Relaxed point defects in Nb3N (Pnma)

Each is one defect in a periodic cell, named by the atoms that it adds and removes. Nearby atoms may have rearranged, and its site needn't be the most stable one. Unless it was free, the lattice is the bulk crystal's, which may come from another functional.

One interstitial Ni atom (N16Nb48Ni), relaxed in r2SCAN with the lattice free:
65
Lattice="0.001 0 10.9421 5.5675 8.0393 -5.4705 -0.002 16.0785 -21.8842" pbc="T T T"
Nb 5.504 22.103 -22.774
Nb 3.732 19.54 -22.739
Nb 4.676 20.661 -20.017
Nb 3.195 18.076 -19.862
N 2.792 20.087 -19.146
Nb 0.934 16.67 -18.293
Nb 3.697 16.678 -17.27
Nb 3.699 19.516 -17.278
Nb 5.182 22.103 -17.148
N 0.058 16.076 -16.418
N 5.509 16.091 -16.421
N 5.563 20.108 -16.418
N 5.563 24.098 -16.418
Nb 1.891 15.498 -15.52
Nb 4.637 20.683 -14.558
Nb 4.637 15.496 -14.529
Nb 3.175 18.094 -14.378
N 2.788 12.046 -13.648
N 2.788 16.082 -13.648
Nb 2.411 14.064 -12.933
Nb 0.921 11.468 -12.804
Nb 0.921 16.659 -12.804
Nb 3.704 11.458 -11.787
Nb 3.704 16.669 -11.787
Nb 5.183 14.064 -11.663
N 5.566 16.07 -10.942
Nb 0.369 10.081 -10.211
Nb 1.862 12.637 -10.067
Nb 1.862 15.49 -10.067
Nb 4.664 12.64 -9.074
Nb 4.664 15.487 -9.074
Nb 3.196 10.051 -8.92
N 2.798 12.062 -8.205
N 2.798 16.065 -8.205
Nb 2.498 14.064 -7.457
Nb 0.935 11.457 -7.351
Nb 0.924 8.624 -7.325
Nb 3.7 8.611 -6.336
Nb 3.698 11.449 -6.328
Nb 5.185 14.064 -6.191
N 5.51 12.036 -5.479
N 0.059 12.051 -5.476
Nb 0.412 10.039 -4.753
Nb 1.861 7.451 -4.613
Nb 1.892 12.629 -4.578
Nb 4.638 7.444 -3.616
Nb 4.638 12.631 -3.587
Nb 3.176 10.033 -3.436
N 2.784 4.021 -2.726
N 2.784 8.028 -2.726
Nb 2.332 6.024 -2.062
Nb 0.925 3.406 -1.859
Nb 0.925 8.643 -1.859
Nb 3.734 8.587 -0.855
N 5.567 12.058 0
Ni 3.419 6.024 0.172
Nb 0.37 1.968 0.731
Nb 1.791 4.439 0.895
Nb 1.791 7.61 0.895
Nb 4.678 7.466 1.868
N 2.794 8.04 2.738
Nb 2.413 6.024 3.423
Nb 0.925 3.425 3.617
Nb 0.413 2.01 6.189
Nb 1.862 4.598 6.329
